Relaxed surfaces of Sr2RhO5 (Pna21)

Miller indices refer to the conventional cell with roughly a = 14.3 Å, b = 5.5 Å, c = 11.0 Å. A slab's termination, or an adsorbate's site, needn't be the most stable one. Unless it was free, the lattice is the bulk crystal's, which may come from another functional.

A (001) slab (80 O, 16 Rh and 32 Sr atoms), relaxed in r2SCAN with the first 56 atoms held:
128
Lattice="10.9312 0 0 0 14.3432 0 0 0 25.4623" pbc="T T F"
Rh 1.433 3.07 10.699
Rh 6.899 3.07 10.699
Rh 1.3 10.241 10.699
Rh 6.765 10.241 10.699
Sr 1.376 6.561 10.867
Sr 6.842 6.561 10.867
Sr 1.357 13.733 10.867
Sr 6.822 13.733 10.867
O 4.216 6.907 11.09
O 9.682 6.907 11.09
O 3.982 14.078 11.09
O 9.448 14.078 11.09
O 2.683 4.314 11.237
O 8.149 4.314 11.237
O 0.049 11.486 11.237
O 5.515 11.486 11.237
O 5.422 4.031 11.324
O 10.888 4.031 11.324
O 2.776 11.202 11.324
O 8.242 11.202 11.324
O 1.591 2.034 12.237
O 7.057 2.034 12.237
O 1.142 9.206 12.237
O 6.607 9.206 12.237
Sr 4.17 1.919 12.292
Sr 9.636 1.919 12.292
Sr 4.028 9.091 12.292
Sr 9.494 9.091 12.292
Sr 4.162 5.504 13.172
Sr 9.627 5.504 13.172
O 1.526 5.672 13.206
O 6.991 5.672 13.206
Sr 4.037 12.676 13.172
Sr 9.502 12.676 13.172
O 1.207 12.843 13.206
O 6.673 12.843 13.206
O 2.827 0.443 14.201
O 8.293 0.443 14.201
O 0.101 0.766 14.213
O 5.567 0.766 14.213
O 5.371 7.614 14.201
O 10.837 7.614 14.201
O 2.631 7.938 14.213
O 8.097 7.938 14.213
O 3.997 3.32 14.377
O 9.462 3.32 14.377
O 4.202 10.492 14.377
O 9.667 10.492 14.377
Sr 1.426 2.984 14.594
Sr 6.892 2.984 14.594
Sr 1.307 10.156 14.594
Sr 6.772 10.156 14.594
Rh 1.399 6.67 14.771
Rh 6.865 6.67 14.771
Rh 1.334 13.842 14.771
Rh 6.799 13.842 14.771
O 4.313 1.608 7.734
O 9.779 1.608 7.734
O 3.885 8.779 7.734
O 9.351 8.779 7.734
Sr 1.412 1.434 7.92
Sr 6.877 1.434 7.92
Sr 1.321 8.605 7.92
Sr 6.787 8.605 7.92
O 2.801 6.458 8.711
O 8.266 6.458 8.711
O 0.007 6.673 8.718
O 5.473 6.673 8.718
O 5.398 13.629 8.711
O 10.863 13.629 8.711
O 2.726 13.845 8.718
O 8.191 13.845 8.718
O 1.223 3.735 8.919
O 6.689 3.735 8.919
O 1.509 10.906 8.919
O 6.975 10.907 8.919
Sr 4.147 4.281 9.16
Sr 9.612 4.281 9.16
Sr 4.052 11.453 9.16
Sr 9.517 11.453 9.16
Rh 4.161 0.531 9.287
Rh 9.627 0.531 9.287
Rh 4.037 7.702 9.287
Rh 9.503 7.702 9.287
O 3.005 2.05 9.897
O 8.471 2.05 9.897
O 5.193 9.222 9.897
O 10.659 9.222 9.897
O 0.279 1.495 10.099
O 5.745 1.495 10.099
O 2.453 8.667 10.099
O 7.919 8.667 10.099
O 0.291 5.074 15.366
O 5.757 5.074 15.366
O 2.442 12.246 15.366
O 7.907 12.246 15.366
O 2.997 5.63 15.521
O 8.463 5.63 15.521
O 5.201 12.802 15.521
O 10.667 12.802 15.521
Rh 4.17 4.128 16.173
Rh 9.635 4.128 16.173
Rh 4.029 11.3 16.173
Rh 9.494 11.3 16.173
Sr 4.104 0.695 16.324
Sr 9.57 0.695 16.324
Sr 4.094 7.867 16.324
Sr 9.56 7.867 16.324
O 1.508 0.149 16.562
O 6.974 0.149 16.562
O 1.225 7.32 16.562
O 6.69 7.32 16.562
O 5.409 2.893 16.764
O 10.874 2.893 16.764
O 2.739 3.097 16.752
O 8.205 3.097 16.752
O 2.79 10.065 16.764
O 8.255 10.065 16.764
O 5.459 10.268 16.752
O 10.925 10.268 16.752
Sr 1.413 5.023 17.544
Sr 6.879 5.023 17.544
Sr 1.32 12.194 17.544
Sr 6.785 12.194 17.544
O 4.302 5.23 17.711
O 9.768 5.23 17.711
O 3.896 12.402 17.711
O 9.362 12.402 17.711

A (100) slab (80 O, 16 Rh and 32 Sr atoms), relaxed in r2SCAN with the first 64 atoms held:
128
Lattice="10.9422 0 0 0 10.9312 0 0 0 31.1993" pbc="T T F"
O 3.368 1.25 12.279
O 3.368 6.715 12.279
Rh 7.049 4.067 12.516
O 0.996 5.39 12.461
Rh 7.049 9.532 12.516
O 0.996 10.856 12.461
Sr 3.145 4.089 12.625
Sr 3.145 9.555 12.625
O 1.019 2.648 12.773
O 1.019 8.114 12.773
O 7.799 2.465 13.549
O 5.484 3.94 13.514
O 7.799 7.931 13.549
O 5.484 9.406 13.514
Sr 5.449 1.304 13.682
Sr 5.449 6.77 13.682
Sr 10.04 4.025 13.939
Sr 10.04 9.49 13.939
O 9.996 1.155 14.07
O 7.676 5.185 14.071
O 9.996 6.621 14.07
O 7.676 10.651 14.071
O 3.515 2.782 14.872
O 3.515 8.248 14.872
Sr 1.406 1.313 14.984
Sr 1.406 6.779 14.984
Rh 8.441 1.295 15.084
Rh 8.441 6.761 15.084
O 3.601 0.043 15.155
O 3.601 5.509 15.155
O 1.193 4.204 15.331
O 1.193 9.669 15.331
O 6.655 1.469 15.866
O 6.655 6.935 15.866
O 9.066 2.764 16.057
Rh 2.976 4.032 16.116
O 9.066 8.23 16.057
Rh 2.976 9.498 16.116
Sr 6.872 4.039 16.202
Sr 6.872 9.505 16.202
O 8.973 0.038 16.328
O 8.973 5.503 16.328
O 2.194 2.448 17.12
O 2.194 7.914 17.12
O 4.514 3.874 17.152
O 4.514 9.34 17.152
Sr 4.57 1.296 17.266
Sr 4.57 6.761 17.266
Sr 10.919 4.024 17.516
Sr 10.919 9.489 17.516
O 2.324 5.195 17.649
O 2.324 10.661 17.649
O 0.013 1.199 17.68
O 0.013 6.665 17.68
O 6.49 5.364 18.42
O 6.49 10.83 18.42
Sr 8.619 1.345 18.565
Sr 8.619 6.81 18.565
Rh 1.576 1.325 18.678
O 6.478 2.638 18.744
Rh 1.576 6.79 18.678
O 6.478 8.104 18.744
O 8.841 3.979 18.923
O 8.841 9.445 18.923
O 3.7 5.417 7.902
O 3.7 10.883 7.902
Sr 1.565 1.436 8.134
Sr 1.565 6.902 8.134
O 3.69 2.616 8.152
O 1.298 4.015 8.199
O 3.69 8.081 8.152
O 1.298 9.48 8.199
Rh 3.092 4.121 8.988
Rh 3.092 9.587 8.988
O 2.224 0.23 10.063
Sr 4.707 1.322 10.085
O 2.224 5.696 10.063
Sr 4.707 6.787 10.085
O 4.444 4.223 10.264
O 4.444 9.689 10.264
O 10.873 1.481 10.393
Sr 0.114 4.156 10.422
O 10.873 6.947 10.393
Sr 0.114 9.622 10.422
O 2.241 2.905 10.456
O 2.241 8.371 10.456
O 6.562 2.833 11.26
O 6.562 8.298 11.26
Rh 1.594 1.402 11.504
Rh 1.594 6.868 11.504
O 6.524 0.145 11.619
O 6.524 5.61 11.619
Sr 8.749 1.317 11.69
O 8.909 4.201 11.742
Sr 8.749 6.782 11.69
O 8.909 9.666 11.742
O 3.435 1.465 19.456
Sr 3.267 4.043 19.514
O 3.435 6.93 19.456
Sr 3.267 9.508 19.514
O 1.045 2.862 19.574
O 1.045 8.328 19.574
Rh 7.061 4.123 19.694
Rh 7.061 9.588 19.694
O 1.098 0.076 19.926
O 1.098 5.542 19.926
O 7.727 0.154 20.751
Sr 5.588 1.404 20.782
O 5.394 4.235 20.788
O 7.727 5.619 20.751
Sr 5.588 6.869 20.782
O 5.394 9.7 20.788
O 9.912 1.524 20.949
O 9.912 6.99 20.949
O 7.666 2.951 21.13
Sr 10.167 4.082 21.124
O 7.666 8.417 21.13
Sr 10.167 9.548 21.124
Rh 8.55 1.408 22.214
Rh 8.55 6.873 22.214
O 6.756 1.279 23.006
O 6.756 6.745 23.006
Sr 7.045 4.193 23.068
O 9.177 5.391 23.068
Sr 7.045 9.659 23.068
O 9.177 10.857 23.068
O 9.144 2.728 23.286
O 9.144 8.193 23.286

A (001) slab (80 O, 16 Rh and 32 Sr atoms), relaxed in r2SCAN with the first 56 atoms held:
128
Lattice="10.9312 0 0 0 14.3432 0 0 0 25.4628" pbc="T T F"
Rh 4.171 4.103 10.692
Rh 9.636 4.103 10.692
Rh 4.028 11.275 10.692
Rh 9.493 11.275 10.692
Sr 4.121 0.621 10.87
Sr 9.587 0.621 10.87
Sr 4.078 7.793 10.87
Sr 9.543 7.793 10.87
O 1.486 0.263 11.092
O 6.952 0.263 11.092
O 1.247 7.435 11.092
O 6.712 7.435 11.092
O 5.428 2.859 11.224
O 10.894 2.859 11.224
O 2.77 10.03 11.224
O 8.236 10.03 11.224
O 2.701 3.129 11.317
O 8.167 3.129 11.317
O 0.032 10.301 11.317
O 5.497 10.301 11.317
O 4.311 5.117 12.246
O 9.776 5.117 12.246
O 3.888 12.288 12.246
O 9.353 12.288 12.246
Sr 1.441 5.248 12.291
Sr 6.907 5.248 12.291
Sr 1.292 12.419 12.291
Sr 6.757 12.419 12.291
O 4.267 1.507 13.206
O 9.732 1.507 13.206
Sr 1.442 1.671 13.17
Sr 6.908 1.671 13.17
O 3.932 8.679 13.206
O 9.397 8.679 13.206
Sr 1.291 8.842 13.17
Sr 6.756 8.842 13.17
O 2.818 6.414 14.212
O 8.283 6.414 14.212
O 0.075 6.726 14.189
O 5.541 6.726 14.189
O 5.381 13.586 14.212
O 10.846 13.586 14.212
O 2.657 13.898 14.189
O 8.123 13.898 14.189
O 1.262 3.856 14.386
O 6.727 3.856 14.386
O 1.471 11.028 14.386
O 6.937 11.028 14.386
Sr 4.152 4.203 14.599
Sr 9.618 4.203 14.599
Sr 4.046 11.374 14.599
Sr 9.512 11.374 14.599
Rh 4.141 0.509 14.77
Rh 9.607 0.509 14.77
Rh 4.057 7.68 14.77
Rh 9.523 7.68 14.77
O 1.584 5.563 7.736
O 7.049 5.563 7.736
O 1.149 12.735 7.736
O 6.615 12.735 7.736
Sr 4.136 5.738 7.919
Sr 9.602 5.738 7.919
Sr 4.062 12.91 7.919
Sr 9.528 12.91 7.919
O 2.756 0.493 8.729
O 8.222 0.493 8.729
O 0.082 0.716 8.706
O 5.548 0.716 8.706
O 5.442 7.664 8.729
O 10.908 7.664 8.729
O 2.651 7.888 8.706
O 8.116 7.888 8.706
O 3.952 3.443 8.91
O 9.418 3.443 8.91
O 4.246 10.614 8.91
O 9.712 10.614 8.91
Sr 1.423 2.892 9.157
Sr 6.889 2.892 9.157
Sr 1.31 10.064 9.157
Sr 6.775 10.064 9.157
Rh 1.421 6.641 9.286
Rh 6.887 6.642 9.286
Rh 1.312 13.813 9.286
Rh 6.777 13.813 9.286
O 0.278 5.122 9.904
O 5.743 5.122 9.904
O 2.455 12.293 9.904
O 7.921 12.293 9.904
O 3.018 5.685 10.108
O 8.483 5.685 10.108
O 5.181 12.857 10.108
O 10.646 12.857 10.108
O 3.034 2.11 15.357
O 8.5 2.11 15.357
O 5.164 9.282 15.357
O 10.63 9.282 15.357
O 0.278 1.534 15.525
O 5.744 1.534 15.525
O 2.454 8.705 15.525
O 7.92 8.705 15.525
Rh 1.434 3.043 16.18
Rh 6.9 3.043 16.18
Rh 1.298 10.214 16.18
Rh 6.764 10.214 16.18
Sr 1.358 6.472 16.314
Sr 6.823 6.472 16.314
Sr 1.375 13.644 16.314
Sr 6.841 13.644 16.314
O 4.245 7.026 16.558
O 9.71 7.026 16.558
O 3.954 14.197 16.558
O 9.419 14.197 16.558
O 5.459 4.066 16.751
O 10.925 4.066 16.751
O 2.666 4.281 16.773
O 8.132 4.281 16.773
O 2.739 11.238 16.751
O 8.205 11.238 16.751
O 0.066 11.452 16.773
O 5.532 11.452 16.773
Sr 4.143 2.142 17.546
Sr 9.609 2.142 17.546
Sr 4.055 9.314 17.546
Sr 9.521 9.314 17.546
O 1.582 1.941 17.715
O 7.048 1.941 17.715
O 1.15 9.113 17.715
O 6.616 9.113 17.715

A (010) slab (80 O, 16 Rh and 32 Sr atoms), relaxed in r2SCAN with the first 52 atoms held:
128
Lattice="10.9422 0 0 -0.0018 14.3432 0 0 0 26.501" pbc="T T F"
O 9.997 2.056 11.682
O 0.014 5.666 11.726
O 3.369 0.265 11.777
Sr 5.45 1.668 11.831
Sr 1.407 2.97 11.841
Rh 8.442 3.07 11.822
Sr 4.57 5.253 11.823
O 6.655 11.024 11.791
Sr 8.62 6.552 11.872
Rh 1.577 6.665 11.852
Sr 1.406 10.142 11.947
Sr 8.619 13.723 11.915
Rh 1.576 13.836 11.935
O 6.656 3.852 11.996
O 3.368 7.437 12.01
Sr 5.449 8.84 11.956
Rh 8.441 10.241 11.965
Sr 4.57 12.424 11.965
O 9.996 9.228 12.105
O 0.013 12.838 12.061
O 7.8 1.535 12.993
O 2.195 5.107 12.975
O 1.02 0.759 13.175
O 6.479 6.73 13.166
O 3.601 10.313 13.217
O 8.973 11.486 13.222
O 3.516 2.858 13.31
O 9.067 4.043 13.292
O 0.996 7.619 13.335
O 6.49 13.578 13.362
O 7.676 9.229 13.541
O 2.324 12.807 13.53
O 4.515 5.138 14.402
O 5.484 1.501 14.467
O 8.842 6.909 14.507
O 1.193 10.489 14.522
Rh 7.05 0.502 14.594
Sr 3.146 0.611 14.617
Sr 10.041 1.925 14.552
Rh 2.977 4.102 14.56
Sr 6.873 4.188 14.567
Sr 10.92 5.502 14.551
Sr 3.145 7.783 14.636
O 1.194 3.317 14.731
Rh 7.049 7.674 14.659
Sr 10.04 9.097 14.701
Rh 2.976 11.274 14.693
Sr 6.872 11.36 14.686
Sr 10.919 12.674 14.702
O 8.841 14.081 14.746
O 5.484 8.672 14.786
O 4.514 12.31 14.851
O 6.79 6.52 7.801
O 3.265 10.089 7.857
O 3.109 2.545 7.966
O 6.739 13.372 8.025
O 7.908 9.107 8.188
O 2.058 12.661 8.205
O 4.355 4.914 8.585
O 5.584 1.369 8.868
Sr 3.361 0.176 9.108
Rh 2.938 3.905 9.114
Rh 7.166 7.665 9.12
Rh 7.06 0.331 9.204
Sr 6.717 4.358 9.192
Sr 6.567 11.003 9.171
Rh 2.832 11.229 9.163
O 1.046 3.424 9.332
O 8.968 6.865 9.345
Sr 3.336 7.946 9.257
Sr 10.137 1.871 9.366
Sr 10.901 5.564 9.382
O 5.583 8.676 9.35
O 1.033 10.434 9.401
O 4.435 12.251 9.373
O 8.932 14.134 9.356
Sr 9.992 9.08 9.489
Sr 10.907 12.599 9.48
O 7.696 2.064 10.126
O 2.394 5.63 10.137
O 1.041 0.441 10.361
O 8.984 4.234 10.435
O 6.429 6.397 10.445
O 8.976 11.205 10.421
O 1.032 7.815 10.471
O 3.496 10.035 10.534
O 3.662 3.14 10.622
O 6.432 13.904 10.741
O 7.779 8.726 10.899
O 2.227 12.337 10.9
O 2.319 5.598 15.647
O 7.69 1.977 15.661
O 0.963 0.437 15.795
O 9.123 11.21 15.901
O 8.963 4.299 15.962
O 6.502 6.524 16.038
O 3.509 3.134 16.102
O 0.957 7.937 16.057
O 3.527 10.115 16.076
O 6.518 13.886 16.167
O 7.876 8.706 16.387
O 2.196 12.259 16.412
Sr 4.521 5.265 17.034
Sr 5.432 1.738 17.051
O 9.909 2.092 17.145
O 6.5 3.911 17.109
Sr 5.437 8.767 17.131
O 3.469 0.195 17.158
O 0.111 5.65 17.153
Sr 8.808 6.385 17.249
O 3.486 7.49 17.174
O 6.512 10.905 17.194
Sr 4.659 12.464 17.166
Rh 8.298 3.109 17.339
Sr 1.265 9.95 17.331
Rh 1.589 14.011 17.332
Sr 1.097 3.331 17.355
Rh 1.694 6.664 17.386
Rh 8.407 10.441 17.409
Sr 8.824 14.173 17.417
O 0.104 13.001 17.687
O 9.838 9.452 17.932
O 7.524 1.688 18.331
O 2.441 5.231 18.337
O 1.316 0.974 18.517
O 8.747 4.24 18.65
O 8.566 11.798 18.561
O 1.285 7.787 18.716
